Relaxed point defects in Na6Mg3Ge4Se12 (P2)

Each is one defect in a periodic cell, named by the atoms that it adds and removes. Nearby atoms may have rearranged, and its site needn't be the most stable one. Unless it was free, the lattice is the bulk crystal's, which may come from another functional.

Mg in place of one Ge atom (Ge11Mg10Na18Se36, charge +2), loosely relaxed in r2SCAN:
75
Lattice="0 -11.7699 0 -9.0288 0 7.5743 -11.3115 0 -7.6012" pbc="T T T"
Se -10.454 -11.387 -6.11
Se -10.071 -1.999 -5.83
Se -10.145 -5.476 -5.747
Mg -12.334 -1.52 -4.505
Na -12.537 -9.867 -3.971
Na -12.415 -5.886 -3.789
Na -8.635 -0.197 -3.82
Na -8.928 -7.75 -3.703
Na -8.792 -3.762 -3.729
Se -11.422 -0.296 -2.305
Se -14.704 -9.867 -1.994
Se -8.027 -9.895 -1.888
Se -11.135 -7.946 -1.858
Se -14.693 -5.744 -1.898
Se -17.992 -7.864 -1.833
Se -4.33 -7.831 -1.797
Se -7.861 -5.752 -1.811
Se -11.319 -3.918 -1.811
Se -18.123 -3.834 -1.785
Se -14.732 -2.07 -1.789
Se -18.023 -11.731 -1.715
Se -4.463 -11.659 -1.691
Se -4.552 -3.797 -1.7
Se -7.92 -2 -1.667
Ge -13.572 -0.061 -1.359
Ge -6.76 -11.754 -1.167
Ge -10.142 -5.885 -1.197
Ge -16.945 -5.825 -1.237
Ge -3.367 -5.767 -1.166
Mg -16.699 -9.797 -0.299
Mg -13.519 -3.962 -0.075
Mg -16.811 -1.986 -0.112
Na -13.543 -7.825 -0.041
Na -6.724 -7.823 -0.045
Mg -6.787 -3.915 -0.009
Mg -10.117 -2.009 -0.043
Mg -9.978 -9.599 0.104
Mg -3.448 -9.885 0.205
Mg -3.499 -1.809 0.166
Ge -13.455 -0.011 1.022
Ge -16.926 -5.811 1.126
Ge -10.191 -5.828 1.176
Ge -3.362 -5.837 1.216
Ge -6.86 -0.008 1.188
Se -15.79 -11.68 1.508
Se -12.351 -2.021 1.539
Se -9.191 -11.696 1.615
Se -16.095 -7.952 1.747
Se -15.67 -3.884 1.687
Se -8.994 -3.868 1.722
Se -5.808 -2.063 1.686
Se -12.302 -9.874 1.75
Se -12.448 -5.73 1.807
Se -5.617 -5.738 1.842
Se -2.153 -3.832 1.776
Se -5.75 -9.826 1.872
Se -2.318 -7.865 1.851
Se -9.085 -7.801 1.876
Se -2.64 -0.039 1.89
Na -14.616 -9.703 3.75
Na -4.551 -7.881 3.749
Na -4.571 -3.738 3.734
Na -11.256 -7.832 3.813
Na -14.618 -5.773 3.815
Na -7.884 -5.741 3.763
Na -11.31 -3.641 3.79
Na -4.718 -0.113 3.754
Na -7.978 -9.795 3.858
Na -11.24 -0.055 3.867
Se -10.151 -5.607 5.693
Se -10.194 -9.841 6.069
Se -10.141 -1.831 6.247
Ge -8.91 -11.663 6.736
Na -9.048 -7.582 7.526
Mg -9.025 -3.895 7.468

Mg in place of one Ge atom (Ge11Mg10Na18Se36, charge +4), loosely relaxed in r2SCAN:
75
Lattice="0 -11.7699 0 -9.0288 0 7.5743 -11.3115 0 -7.6012" pbc="T T T"
Se -11.269 -11.676 -6.117
Se -10.113 -5.418 -5.704
Se -10.428 -2.162 -5.721
Na -12.515 -9.702 -3.804
Na -12.415 -5.984 -3.815
Na -8.736 -0.231 -3.836
Na -8.86 -7.739 -3.7
Na -8.694 -3.734 -3.728
Mg -12.443 -2.231 -3.704
Se -11.354 -0.199 -2.214
Se -14.723 -9.849 -2.012
Se -7.999 -9.897 -1.917
Se -11.099 -7.921 -1.893
Se -14.691 -5.679 -1.903
Se -14.606 -2.042 -1.932
Se -17.987 -7.822 -1.8
Se -4.369 -7.804 -1.841
Se -7.82 -5.727 -1.834
Se -11.311 -3.882 -1.803
Se -18.135 -3.78 -1.751
Se -4.429 -11.658 -1.718
Se -4.572 -3.823 -1.744
Se -7.902 -1.994 -1.642
Se -18.058 -11.681 -1.396
Ge -13.537 -11.763 -1.339
Ge -6.734 -11.747 -1.199
Ge -10.085 -5.88 -1.246
Ge -16.941 -5.777 -1.229
Ge -3.373 -5.771 -1.156
Mg -16.619 -9.625 -0.225
Na -13.497 -7.78 -0.07
Mg -16.805 -2.029 -0.089
Mg -3.483 -1.917 -0.064
Mg -3.507 -9.693 -0.032
Mg -9.964 -9.63 0.049
Na -6.728 -7.841 -0.018
Mg -13.493 -3.956 -0.048
Mg -6.753 -3.905 0.02
Mg -10.08 -1.904 -0.007
Ge -13.481 -11.765 1.042
Ge -10.151 -5.773 1.132
Ge -16.905 -5.746 1.132
Ge -6.759 -11.755 1.158
Ge -3.398 -5.857 1.227
Se -15.833 -11.678 1.496
Se -12.348 -1.992 1.53
Se -9.07 -11.644 1.661
Se -12.285 -9.867 1.709
Se -15.665 -3.791 1.667
Se -8.97 -3.812 1.711
Se -5.58 -1.981 1.66
Se -16.015 -7.862 1.765
Se -2.331 -7.899 1.81
Se -9.097 -7.779 1.822
Se -5.657 -5.764 1.83
Se -12.408 -5.706 1.768
Se -2.184 -3.863 1.794
Se -5.497 -9.906 1.881
Se -2.282 -0.107 1.883
Na -14.604 -9.726 3.733
Na -4.692 -3.788 3.73
Na -11.324 -3.677 3.737
Na -7.925 -9.696 3.798
Na -11.274 -7.814 3.752
Na -4.568 -7.815 3.757
Na -14.592 -5.776 3.757
Na -7.919 -5.718 3.762
Na -11.265 -0.059 3.764
Na -4.813 -0.132 3.926
Se -10.162 -5.635 5.701
Se -10.209 -9.854 5.978
Se -10.19 -1.948 6.05
Ge -9.05 -11.764 6.563
Na -9.054 -7.586 7.53
Mg -9.053 -3.93 7.47

Mg in place of one Ge atom (Ge11Mg10Na18Se36, charge -2), relaxed in r2SCAN:
75
Lattice="0 -11.7699 0 -9.0288 0 7.5743 -11.3115 0 -7.6012" pbc="T T T"
Mg -11.271 -3.86 -7.574
Na -11.293 -7.993 -7.549
Se -9.987 -2.188 -5.945
Mg -11.41 -0.163 -5.925
Se -10.156 -5.843 -5.79
Se -10.043 -9.859 -5.629
Na -9.038 -7.932 -3.883
Na -9.025 -3.805 -3.865
Na -8.92 -0.163 -3.872
Na -12.465 -9.697 -3.824
Na -12.409 -5.803 -3.841
Se -8.015 -9.916 -1.859
Se -14.677 -5.753 -1.879
Se -11.263 -11.762 -1.797
Se -4.511 -11.716 -1.756
Se -14.755 -9.893 -1.846
Se -17.959 -7.896 -1.846
Se -11.178 -7.893 -1.833
Se -4.447 -7.865 -1.806
Se -7.91 -5.748 -1.842
Se -18.121 -3.903 -1.822
Se -11.356 -3.896 -1.764
Se -4.595 -3.88 -1.752
Se -18.043 -11.715 -1.707
Se -14.744 -2.045 -1.659
Se -7.965 -2.048 -1.69
Ge -16.943 -5.859 -1.212
Ge -10.167 -5.862 -1.183
Ge -3.396 -5.839 -1.178
Ge -13.561 -0.036 -1.223
Ge -6.793 -0.043 -1.188
Mg -10.162 -9.852 -0.043
Mg -3.341 -9.874 0.006
Na -13.542 -7.862 -0.025
Na -6.805 -7.853 -0.021
Mg -13.57 -3.953 -0.024
Mg -6.783 -3.935 -0.022
Mg -10.175 -1.952 -0.041
Mg -17.011 -1.871 -0.039
Mg -17.099 -9.881 0.101
Mg -3.332 -1.85 0.064
Ge -13.516 -0.041 1.145
Ge -16.915 -5.864 1.161
Ge -10.166 -5.86 1.189
Ge -3.395 -5.83 1.193
Ge -6.82 -0.047 1.175
Se -12.367 -2.058 1.626
Se -5.682 -2.066 1.64
Se -15.8 -11.738 1.725
Se -15.687 -3.923 1.728
Se -8.974 -3.889 1.736
Se -9.138 -0.004 1.663
Se -2.568 -11.7 1.776
Se -12.285 -9.922 1.823
Se -15.835 -7.864 1.792
Se -9.142 -7.885 1.832
Se -2.399 -7.87 1.836
Se -12.418 -5.747 1.831
Se -5.665 -5.739 1.832
Se -2.205 -3.875 1.791
Se -5.747 -9.857 1.859
Na -14.662 -9.774 3.763
Na -4.535 -7.936 3.786
Na -14.664 -5.828 3.782
Na -7.912 -5.842 3.81
Na -11.261 -3.75 3.841
Na -4.512 -3.721 3.783
Na -4.608 -0.072 3.812
Na -7.973 -9.888 3.9
Na -11.259 -7.927 3.868
Na -11.212 -0.185 3.862
Se -10.29 -9.917 5.725
Se -10.157 -5.782 5.776
Se -10.238 -2.058 5.953
Ge -9.061 -0.016 6.725

Mg in place of one Ge atom (Ge11Mg10Na18Se36, charge -4), relaxed in r2SCAN:
75
Lattice="0 -11.7699 0 -9.0288 0 7.5743 -11.3115 0 -7.6012" pbc="T T T"
Na -11.321 -7.995 -7.545
Mg -11.395 -0.119 -5.958
Se -10.027 -2.181 -5.947
Se -10.187 -5.839 -5.759
Se -10.031 -9.834 -5.67
Na -9.048 -7.955 -3.865
Na -8.856 -0.063 -3.875
Na -5.662 -5.887 -3.772
Na -12.438 -5.817 -3.803
Na -9.047 -3.763 -3.843
Na -12.474 -9.735 -3.74
Na -15.841 -7.959 -3.706
Na -15.849 -3.747 -3.74
Na -15.89 -0.056 -3.719
Se -7.748 -9.813 -1.895
Ge -13.49 -0.174 -1.913
Se -18.116 -11.72 -1.77
Se -14.891 -9.772 -1.763
Se -18.08 -7.853 -1.842
Se -11.158 -7.863 -1.838
Se -4.461 -7.873 -1.837
Se -14.721 -5.823 -1.849
Se -7.913 -5.721 -1.82
Se -11.377 -3.87 -1.806
Se -10.81 -11.633 -1.687
Se -4.599 -3.905 -1.746
Se -7.856 -2.066 -1.676
Se -4.448 -0.005 -1.731
Se -15.037 -2.241 -1.502
Ge -17 -5.861 -1.19
Ge -3.394 -5.866 -1.198
Ge -10.187 -5.818 -1.204
Ge -6.738 -0.03 -1.18
Mg -10.163 -1.838 -0.095
Mg -16.994 -9.9 0.003
Mg -3.352 -9.889 -0.003
Mg -10.106 -9.835 0
Na -13.555 -7.905 -0.028
Na -6.758 -7.81 0.005
Mg -20.309 -3.879 -0.01
Mg -13.655 -3.898 -0.013
Mg -6.764 -3.914 0.002
Mg -17.058 -1.778 0.008
Mg -3.32 -1.863 0.061
Ge -13.491 -0.049 0.597
Ge -16.933 -5.873 1.197
Ge -3.393 -5.85 1.18
Ge -10.17 -5.829 1.171
Ge -6.764 -0.028 1.194
Se -12.35 -2.025 1.484
Se -15.725 -11.733 1.576
Se -12.296 -9.977 1.668
Se -8.964 -3.875 1.742
Se -5.636 -2.06 1.663
Se -9.044 -11.741 1.762
Se -2.554 -11.702 1.754
Se -5.674 -9.831 1.85
Se -15.849 -7.867 1.829
Se -9.108 -7.85 1.806
Se -2.408 -7.887 1.848
Se -12.418 -5.758 1.839
Se -5.657 -5.721 1.833
Se -2.204 -3.893 1.78
Se -15.713 -3.976 1.862
Na -14.556 -9.916 3.616
Na -11.32 -7.971 3.736
Na -11.313 -0.179 3.732
Na -7.927 -5.864 3.793
Na -11.309 -3.714 3.766
Na -7.973 -9.861 3.888
Se -10.334 -9.911 5.678
Se -10.172 -5.784 5.75
Se -6.935 -3.965 5.768
Se -10.26 -2.066 5.918
Ge -9.102 -0.013 6.681

Mg in place of one Ge atom (Ge11Mg10Na18Se36, charge +3, atomic moments summing to 0.6 μB), loosely relaxed in r2SCAN:
75
Lattice="0 -11.7699 0 -9.0288 0 7.5743 -11.3115 0 -7.6012" pbc="T T T"
Mg -11.257 -3.904 -7.506
Se -11.479 -11.381 -6.099
Se -13.462 -3.763 -5.765
Se -10.128 -5.792 -5.72
Se -10.179 -2.168 -5.674
Na -8.76 -0.275 -3.891
Na -12.512 -9.648 -3.812
Na -8.893 -7.802 -3.777
Na -12.413 -5.953 -3.796
Na -8.776 -3.846 -3.788
Mg -12.158 -2.293 -3.764
Se -11.361 -0.209 -2.252
Se -14.719 -9.872 -2.016
Se -8.033 -9.912 -1.925
Se -11.096 -7.937 -1.867
Se -14.686 -5.696 -1.9
Se -14.604 -2.072 -1.916
Se -4.472 -11.64 -1.782
Se -17.96 -7.849 -1.836
Se -4.358 -7.738 -1.829
Se -7.813 -5.76 -1.844
Se -11.314 -3.913 -1.787
Se -18.134 -3.81 -1.701
Se -4.556 -3.773 -1.741
Se -7.924 -2.026 -1.68
Se -18.099 -11.667 -1.362
Ge -13.541 -0.035 -1.364
Ge -10.069 -5.903 -1.238
Ge -16.935 -5.809 -1.217
Ge -6.766 -0.001 -1.238
Ge -3.342 -5.704 -1.139
Mg -16.618 -9.676 -0.224
Mg -3.485 -9.661 -0.086
Na -13.492 -7.798 -0.066
Mg -13.542 -3.949 -0.051
Na -6.722 -7.835 -0.028
Mg -6.742 -3.895 -0.011
Mg -10.081 -1.927 -0.024
Mg -3.471 -1.823 -0.049
Mg -9.96 -9.629 0.076
Mg -16.964 -2.023 0.077
Ge -13.462 -0.004 1.018
Ge -6.784 -11.768 1.123
Ge -16.909 -5.86 1.144
Ge -10.135 -5.78 1.14
Ge -3.378 -5.772 1.247
Se -15.792 -11.694 1.524
Se -12.343 -2.011 1.517
Se -9.094 -11.674 1.632
Se -5.617 -1.989 1.639
Se -2.535 -11.534 1.691
Se -12.263 -9.881 1.704
Se -15.925 -7.934 1.747
Se -15.693 -3.88 1.691
Se -8.95 -3.821 1.702
Se -9.069 -7.776 1.839
Se -2.355 -7.822 1.812
Se -12.391 -5.702 1.771
Se -5.646 -5.713 1.831
Se -5.577 -9.89 1.853
Na -14.589 -9.733 3.74
Na -4.567 -7.826 3.73
Na -7.944 -9.759 3.826
Na -11.268 -7.787 3.759
Na -14.576 -5.735 3.768
Na -7.903 -5.72 3.796
Na -4.69 -3.75 3.768
Na -11.266 -3.646 3.77
Na -11.246 -0.083 3.775
Na -4.779 -0.141 3.902
Se -10.254 -9.844 5.833
Se -10.129 -5.575 5.758
Se -10.164 -1.926 6.144
Ge -9.097 -11.688 6.666
Na -9.065 -7.686 7.481

Mg in place of one Ge atom (Ge11Mg10Na18Se36, charge +1, atomic moments summing to 0.6 μB), relaxed in r2SCAN:
75
Lattice="0 -11.7699 0 -9.0288 0 7.5743 -11.3115 0 -7.6012" pbc="T T T"
Se -10.359 -10.666 -6.219
Se -9.974 -2.049 -5.851
Se -13.474 -3.819 -5.778
Se -10.154 -5.697 -5.736
Mg -12.124 -1.335 -4.672
Na -12.524 -9.816 -3.973
Na -8.768 -0.209 -3.895
Na -8.999 -7.835 -3.802
Na -12.445 -5.867 -3.787
Na -8.888 -3.804 -3.798
Se -11.442 -0.293 -2.3
Se -14.763 -9.895 -1.939
Se -8.041 -9.915 -1.915
Se -11.155 -7.964 -1.85
Se -14.699 -5.758 -1.878
Se -17.994 -7.886 -1.845
Se -4.335 -7.804 -1.805
Se -7.875 -5.764 -1.837
Se -18.131 -3.871 -1.754
Se -11.323 -3.941 -1.809
Se -4.476 -11.666 -1.7
Se -4.534 -3.782 -1.706
Se -14.796 -2.084 -1.722
Se -7.938 -2.03 -1.709
Se -18.065 -0.006 -1.721
Ge -13.608 -0.078 -1.356
Ge -16.956 -5.859 -1.211
Ge -10.146 -5.908 -1.205
Ge -3.345 -5.749 -1.16
Ge -6.781 -0.015 -1.208
Mg -16.887 -9.894 -0.152
Na -6.744 -7.822 -0.066
Mg -13.547 -3.962 -0.064
Mg -10.128 -2.024 -0.074
Na -13.582 -7.858 -0.036
Mg -20.282 -3.863 0.009
Mg -6.783 -3.918 -0.038
Mg -16.887 -1.965 -0.044
Mg -3.428 -9.845 0.134
Mg -9.986 -9.625 0.084
Mg -3.452 -1.805 0.171
Ge -13.447 -0.025 1.025
Ge -16.916 -5.879 1.155
Ge -10.179 -5.832 1.169
Ge -3.365 -5.813 1.219
Ge -6.853 -0.021 1.151
Se -12.338 -2.038 1.541
Se -15.758 -11.729 1.59
Se -9.181 -11.723 1.589
Se -12.27 -9.891 1.743
Se -15.683 -3.939 1.72
Se -8.981 -3.868 1.707
Se -5.767 -2.054 1.666
Se -5.74 -9.835 1.827
Se -16.011 -7.981 1.77
Se -2.351 -7.85 1.845
Se -12.43 -5.733 1.811
Se -5.626 -5.723 1.828
Se -2.599 -11.746 1.87
Se -9.074 -7.805 1.862
Na -7.965 -9.83 3.843
Na -14.591 -9.74 3.755
Na -4.548 -7.903 3.761
Na -11.23 -7.816 3.825
Na -14.613 -5.774 3.82
Na -7.875 -5.757 3.78
Na -4.567 -3.737 3.766
Na -11.27 -3.64 3.819
Na -4.683 -0.098 3.757
Na -11.214 -0.057 3.885
Se -10.124 -5.571 5.744
Se -10.246 -9.842 5.936
Se -10.101 -1.78 6.35
Ge -8.902 -11.549 6.848
Na -9.044 -7.716 7.543

Mg in place of one Ge atom (Ge11Mg10Na18Se36, charge -1, atomic moments summing to 0.6 μB), relaxed in r2SCAN:
75
Lattice="0 -11.7699 0 -9.0288 0 7.5743 -11.3115 0 -7.6012" pbc="T T T"
Na -11.289 -7.931 -7.547
Mg -11.238 -3.929 -7.526
Se -9.988 -2.181 -5.981
Mg -11.428 -0.202 -5.905
Se -10.15 -5.842 -5.766
Se -10.087 -9.892 -5.722
Na -9.07 -7.968 -3.904
Na -9.031 -3.796 -3.861
Na -8.938 -0.16 -3.867
Na -12.482 -9.694 -3.822
Na -12.413 -5.799 -3.828
Na -5.634 -5.829 -3.784
Na -15.82 -3.744 -3.814
Se -8.013 -9.915 -1.869
Se -14.674 -5.76 -1.873
Se -11.274 -11.745 -1.803
Se -14.807 -9.919 -1.849
Se -17.958 -7.898 -1.834
Se -11.173 -7.895 -1.838
Se -4.401 -7.879 -1.807
Se -7.904 -5.749 -1.847
Se -18.118 -3.903 -1.802
Se -11.352 -3.894 -1.765
Se -18.046 -11.707 -1.665
Se -4.505 -11.719 -1.728
Se -4.569 -3.865 -1.743
Se -14.746 -2.049 -1.661
Se -7.967 -2.048 -1.688
Ge -16.937 -5.861 -1.208
Ge -10.161 -5.861 -1.19
Ge -3.382 -5.835 -1.172
Ge -13.568 -0.039 -1.219
Ge -6.8 -0.044 -1.19
Mg -10.164 -9.84 -0.039
Na -13.543 -7.869 -0.031
Na -6.804 -7.85 -0.03
Mg -13.556 -3.963 -0.025
Mg -6.797 -3.938 -0.025
Mg -10.176 -1.951 -0.038
Mg -16.945 -1.938 0.008
Mg -3.427 -9.856 0.065
Mg -17.041 -9.827 0.124
Mg -3.399 -1.869 0.104
Ge -16.912 -5.868 1.165
Ge -10.168 -5.856 1.182
Ge -3.391 -5.829 1.197
Ge -13.525 -0.042 1.15
Ge -6.828 -0.047 1.174
Se -12.37 -2.055 1.629
Se -9.141 -11.756 1.675
Se -15.814 -11.743 1.723
Se -2.552 -11.705 1.739
Se -15.685 -3.926 1.731
Se -8.982 -3.886 1.74
Se -5.706 -2.071 1.664
Se -12.298 -9.921 1.829
Se -15.84 -7.87 1.805
Se -9.143 -7.881 1.829
Se -2.393 -7.869 1.832
Se -12.421 -5.753 1.828
Se -5.66 -5.737 1.821
Se -2.2 -3.871 1.786
Se -5.729 -9.862 1.858
Na -14.663 -9.778 3.768
Na -7.959 -9.822 3.845
Na -11.268 -7.893 3.826
Na -4.532 -7.911 3.786
Na -7.89 -5.826 3.796
Na -11.27 -3.752 3.814
Na -11.267 -0.178 3.832
Na -4.571 -0.111 3.774
Se -10.267 -9.937 5.788
Se -10.144 -5.739 5.767
Se -10.2 -2.034 6.033
Ge -9.02 -0.026 6.558

Mg in place of one Ge atom (Ge11Mg10Na18Se36, charge -3, atomic moments summing to 0.6 μB), relaxed in r2SCAN:
75
Lattice="0 -11.7699 0 -9.0288 0 7.5743 -11.3115 0 -7.6012" pbc="T T T"
Na -11.312 -7.988 -7.563
Se -9.994 -2.179 -5.965
Mg -11.384 -0.133 -5.969
Se -10.171 -5.841 -5.778
Se -10.027 -9.838 -5.669
Na -9.038 -7.945 -3.878
Na -9.041 -3.778 -3.867
Na -8.901 -0.109 -3.885
Na -12.461 -9.733 -3.794
Na -15.848 -7.949 -3.77
Na -5.659 -5.864 -3.784
Na -12.421 -5.813 -3.826
Na -15.838 -3.745 -3.787
Na -15.883 -0.058 -3.756
Se -7.877 -9.866 -1.879
Se -14.699 -5.802 -1.869
Se -18.08 -11.717 -1.764
Se -10.998 -11.701 -1.753
Se -14.852 -9.777 -1.797
Se -18.032 -7.868 -1.848
Se -11.162 -7.878 -1.842
Se -4.453 -7.875 -1.833
Se -7.913 -5.731 -1.838
Se -18.183 -3.937 -1.831
Se -11.368 -3.881 -1.793
Se -4.47 -11.747 -1.743
Se -4.595 -3.896 -1.75
Se -7.9 -2.061 -1.687
Se -14.909 -2.172 -1.593
Ge -13.534 -0.078 -1.601
Ge -16.971 -5.862 -1.201
Ge -3.395 -5.859 -1.197
Ge -10.177 -5.836 -1.199
Ge -6.758 -0.039 -1.186
Mg -10.163 -1.892 -0.083
Mg -17.043 -9.881 0.028
Mg -3.349 -9.888 0.01
Mg -10.132 -9.842 -0.036
Na -13.54 -7.872 -0.026
Na -6.775 -7.828 -0.014
Mg -20.299 -3.872 -0.013
Mg -13.614 -3.929 -0.027
Mg -6.77 -3.925 -0.01
Mg -17.029 -1.816 -0.039
Mg -3.322 -1.858 0.06
Ge -13.51 -0.04 0.833
Ge -16.923 -5.869 1.179
Ge -10.165 -5.845 1.174
Ge -3.391 -5.844 1.178
Ge -6.786 -0.04 1.181
Se -12.358 -2.03 1.53
Se -15.766 -11.734 1.626
Se -9.085 -11.75 1.702
Se -12.292 -9.954 1.725
Se -8.972 -3.88 1.733
Se -5.65 -2.063 1.651
Se -2.541 -11.708 1.777
Se -5.695 -9.847 1.84
Se -15.837 -7.863 1.81
Se -9.124 -7.872 1.807
Se -2.401 -7.882 1.836
Se -12.416 -5.747 1.832
Se -5.659 -5.733 1.828
Se -15.695 -3.953 1.791
Se -2.201 -3.887 1.775
Na -14.607 -9.86 3.673
Na -11.299 -7.947 3.779
Na -7.922 -5.85 3.796
Na -11.301 -3.73 3.797
Na -11.267 -0.182 3.775
Na -7.973 -9.866 3.876
Se -10.317 -9.916 5.686
Se -10.165 -5.783 5.754
Se -10.249 -2.061 5.924
Ge -9.081 -0.013 6.681

Mg in place of one Se atom (Ge12Mg10Na18Se35, charge +2), relaxed in r2SCAN:
75
Lattice="0 -11.7699 0 -9.0288 0 7.5743 -11.3115 0 -7.6012" pbc="T T T"
Ge -11.331 -0.038 -6.447
Se -10.132 -2.044 -5.984
Se -10.126 -9.916 -5.779
Se -10.172 -5.784 -5.819
Na -9.112 -7.869 -3.909
Na -12.424 -5.81 -3.897
Na -9.248 -3.835 -3.881
Na -12.503 -9.8 -3.819
Na -15.837 -7.859 -3.784
Na -9.245 -0.1 -3.782
Mg -5.485 -1.935 -3.653
Se -7.764 -2.084 -1.955
Se -4.53 -0.067 -1.962
Se -8.08 -9.906 -1.911
Se -4.406 -7.956 -1.876
Se -11.222 -7.906 -1.875
Se -7.922 -5.732 -1.916
Se -4.622 -3.926 -1.864
Se -18.065 -11.606 -1.776
Se -14.824 -10.021 -1.823
Se -17.985 -7.711 -1.839
Se -14.667 -5.781 -1.833
Se -11.287 -3.849 -1.789
Se -18.121 -3.856 -1.714
Se -11.326 -0.081 -1.626
Se -14.81 -2.146 -1.537
Ge -6.818 -11.766 -1.28
Ge -3.367 -5.916 -1.284
Ge -10.166 -5.898 -1.243
Ge -13.642 -0.138 -1.096
Ge -16.888 -5.769 -0.936
Mg -13.384 -4.063 -0.224
Mg -17.157 -1.785 -0.234
Mg -17.166 -9.562 -0.144
Na -6.805 -7.886 -0.061
Mg -6.773 -4.01 -0.058
Mg -10.1 -2.051 -0.063
Mg -10.212 -9.845 -0.038
Mg -3.293 -9.744 0.01
Na -13.605 -7.92 -0.018
Na -0.01 -7.831 0.001
Mg -20.304 -4.006 -0.022
Mg -3.347 -1.954 -0.01
Ge -10.182 -5.876 1.123
Ge -3.425 -5.831 1.099
Ge -6.764 -0.091 1.089
Ge -13.592 -0.111 1.278
Ge -16.755 -5.656 1.494
Se -5.604 -2.088 1.547
Se -8.971 -3.886 1.642
Se -9.086 -0.049 1.576
Se -2.336 -11.733 1.664
Se -15.999 -8.013 1.709
Se -5.681 -5.771 1.743
Se -2.232 -3.878 1.682
Se -5.56 -9.962 1.761
Se -9.175 -7.904 1.776
Se -2.406 -7.851 1.792
Se -12.457 -5.734 1.778
Se -12.346 -9.985 1.859
Se -12.627 -2.206 1.901
Se -15.807 -0.436 2.081
Na -14.789 -9.748 3.672
Na -11.28 -7.936 3.746
Na -14.713 -6.141 3.73
Na -11.118 -0.139 3.719
Na -7.876 -9.683 3.773
Na -7.828 -5.746 3.795
Na -11.066 -3.822 3.757
Na -4.538 -3.831 3.799
Na -4.526 -0.204 3.751
Se -10.261 -9.903 5.711
Se -10.144 -5.795 5.676
Se -10.209 -2.055 5.887
Ge -9.065 -0.038 6.369

Mg in place of one Se atom (Ge12Mg10Na18Se35, charge +4), relaxed in r2SCAN:
75
Lattice="0 -11.7699 0 -9.0288 0 7.5743 -11.3115 0 -7.6012" pbc="T T T"
Ge -11.299 -0.041 -6.471
Se -10.101 -2.063 -6.04
Se -10.05 -9.925 -5.826
Se -10.258 -5.738 -5.747
Na -12.475 -9.82 -3.801
Na -9.093 -7.963 -3.76
Na -12.527 -5.889 -3.81
Na -9.262 -3.716 -3.812
Na -9.216 -0.085 -3.757
Na -5.678 -9.813 -3.749
Na -5.605 -6.135 -3.738
Mg -5.454 -1.885 -3.59
Se -7.93 -5.709 -1.964
Se -7.721 -2.078 -1.958
Se -18.085 -11.646 -1.856
Se -8.055 -9.902 -1.875
Se -11.248 -7.886 -1.87
Se -4.504 -0.054 -1.906
Se -14.84 -9.995 -1.764
Se -4.366 -7.944 -1.839
Se -17.992 -7.728 -1.793
Se -14.627 -5.767 -1.767
Se -4.599 -3.929 -1.838
Se -18.138 -3.799 -1.792
Se -11.303 -3.83 -1.814
Se -11.321 -0.051 -1.616
Se -14.802 -2.126 -1.516
Ge -10.173 -5.874 -1.266
Ge -16.873 -5.674 -1.262
Ge -6.803 -11.767 -1.249
Ge -3.338 -5.903 -1.248
Ge -13.627 -0.117 -1.078
Mg -17.119 -9.768 -0.187
Mg -13.309 -3.949 -0.166
Mg -17.115 -1.706 -0.223
Mg -10.196 -9.829 -0.013
Mg -3.297 -9.76 0.034
Na -13.542 -7.924 0
Na -6.785 -7.856 -0.05
Na -0.113 -7.899 -0.024
Mg -6.762 -4.005 -0.048
Mg -10.126 -2.022 -0.026
Mg -3.353 -1.934 0.028
Ge -17.288 -6.36 0.972
Ge -10.189 -5.849 1.1
Ge -3.395 -5.838 1.133
Ge -6.762 -0.094 1.114
Ge -13.587 -0.076 1.29
Se -8.977 -3.866 1.627
Se -5.602 -2.089 1.572
Se -9.086 -0.037 1.598
Se -2.283 -11.725 1.694
Se -2.182 -3.887 1.718
Se -5.553 -9.957 1.759
Se -15.967 -8.034 1.794
Se -9.179 -7.87 1.764
Se -2.385 -7.867 1.822
Se -5.644 -5.758 1.789
Se -12.473 -5.708 1.765
Se -12.387 -9.934 1.885
Se -12.614 -2.166 1.92
Se -15.802 -0.402 2.079
Na -7.935 -9.753 3.683
Na -7.896 -5.764 3.694
Na -4.452 -3.734 3.729
Na -4.493 -0.161 3.733
Na -11.134 -0.111 3.712
Na -4.544 -7.955 3.757
Na -11.267 -7.908 3.75
Na -11.064 -3.822 3.758
Se -10.267 -9.895 5.7
Se -10.108 -5.778 5.706
Se -10.241 -2.03 5.873
Ge -9.074 -0.027 6.346
Mg -9.106 -3.905 7.492
